Relaxed surfaces of Sr2Cu2In (Immm)

Miller indices refer to the conventional cell with roughly a = 4.4 Å, b = 5.9 Å, c = 9.4 Å. A slab's termination, or an adsorbate's site, needn't be the most stable one. Unless it was free, the lattice is the bulk crystal's, which may come from another functional.

A (001) slab (6 Cu, 3 In and 6 Sr atoms), relaxed in PBEsol:
15
Lattice="4.3877 0 0 0 5.9325 0 0 0 28.6417" pbc="T T F"
Sr 0 0 7.799
Cu 2.194 1.296 9.567
In 0 2.966 9.586
Cu 2.194 4.637 9.567
Sr 0 0 11.495
Sr 2.194 2.966 12.434
In 2.194 0 14.321
Cu 0 1.684 14.321
Cu 0 4.248 14.321
Sr 2.194 2.966 16.208
Sr 0 0 17.147
Cu 2.194 1.296 19.075
In 0 2.966 19.055
Cu 2.194 4.637 19.075
Sr 0 0 20.842

A (011) slab (6 Cu, 3 In and 6 Sr atoms), relaxed in PBEsol:
15
Lattice="4.3877 0 0 2.1939 5.5735 0 0 0 28.4428" pbc="T T F"
Sr 2.194 0.057 7.623
Cu 4.388 2.413 8.22
In 2.194 3.275 9.179
Cu 4.388 4.084 10.566
Sr 4.388 0.758 10.729
Sr 2.194 3.128 12.726
Cu 4.388 5.397 12.784
In 4.388 0.741 14.221
Cu 2.194 1.659 15.659
Sr 4.388 3.927 15.717
Sr 4.388 0.724 17.714
Cu 2.194 2.971 17.877
In 4.388 3.781 19.264
Cu 2.194 4.643 20.223
Sr 2.194 1.425 20.82

A (112) slab (12 Cu, 6 In and 12 Sr atoms), relaxed in PBEsol:
30
Lattice="5.9897 0 0 1.3308 7.2578 0 0 0 30.7347" pbc="T T F"
Sr 3.798 0.405 7.946
Cu 2.095 3.057 8.026
In 2.14 5.743 8.38
Sr 5.2 3.887 8.568
Cu 0.846 1.117 8.886
Cu 6.451 6.004 10.497
Sr 2.188 3.317 10.909
In 5.198 1.43 11.087
Sr 3.581 6.832 11.403
Cu 5.222 4.138 11.721
Cu 3.554 1.701 13.366
Sr 6.557 6.287 13.667
In 3.584 4.417 13.963
Sr 0.612 2.531 14.231
Cu 3.61 7.109 14.565
Cu 1.942 4.68 16.169
Sr 3.608 2 16.503
In 0.636 0.115 16.772
Sr 4.983 5.502 17.067
Cu 0.666 2.83 17.369
Cu 4.988 0.393 19.014
Sr 1.97 4.957 19.331
In 5.012 3.101 19.647
Sr 2.032 1.214 19.826
Cu 5.09 5.786 20.238
Cu 3.375 3.415 21.849
Sr 5.01 0.645 22.167
In 3.411 6.047 22.355
Cu 2.125 1.474 22.709
Sr 6.412 4.126 22.789

A (013) slab (12 Cu, 6 In and 12 Sr atoms), relaxed in PBEsol:
30
Lattice="4.3877 0 0 2.1939 10.0724 0 0 0 30.8871" pbc="T T F"
Sr 2.194 3.228 8.138
Cu 2.194 8.977 8.149
Sr 4.388 6.633 8.688
In 4.388 10.047 8.743
Cu 4.388 1.391 9.309
Cu 4.388 3.733 10.312
Sr 2.194 8.696 11.106
In 2.194 5.209 11.153
Sr 2.194 1.746 11.625
Cu 4.388 6.677 12.019
Cu 4.388 8.964 13.31
Sr 4.388 3.927 13.737
In 4.388 0.42 14.091
Sr 2.194 6.946 14.345
Cu 2.194 1.91 14.858
Cu 2.194 4.152 16.029
Sr 4.388 9.188 16.542
In 4.388 5.641 16.796
Sr 4.388 2.135 17.15
Cu 2.194 7.17 17.577
Cu 2.194 9.457 18.868
Sr 2.194 4.315 19.262
In 2.194 0.852 19.734
Sr 4.388 7.437 19.781
Cu 4.388 2.328 20.575
Cu 4.388 4.67 21.578
In 2.194 6.086 22.144
Sr 2.194 9.501 22.199
Sr 2.194 2.834 22.749
Cu 4.388 7.157 22.738
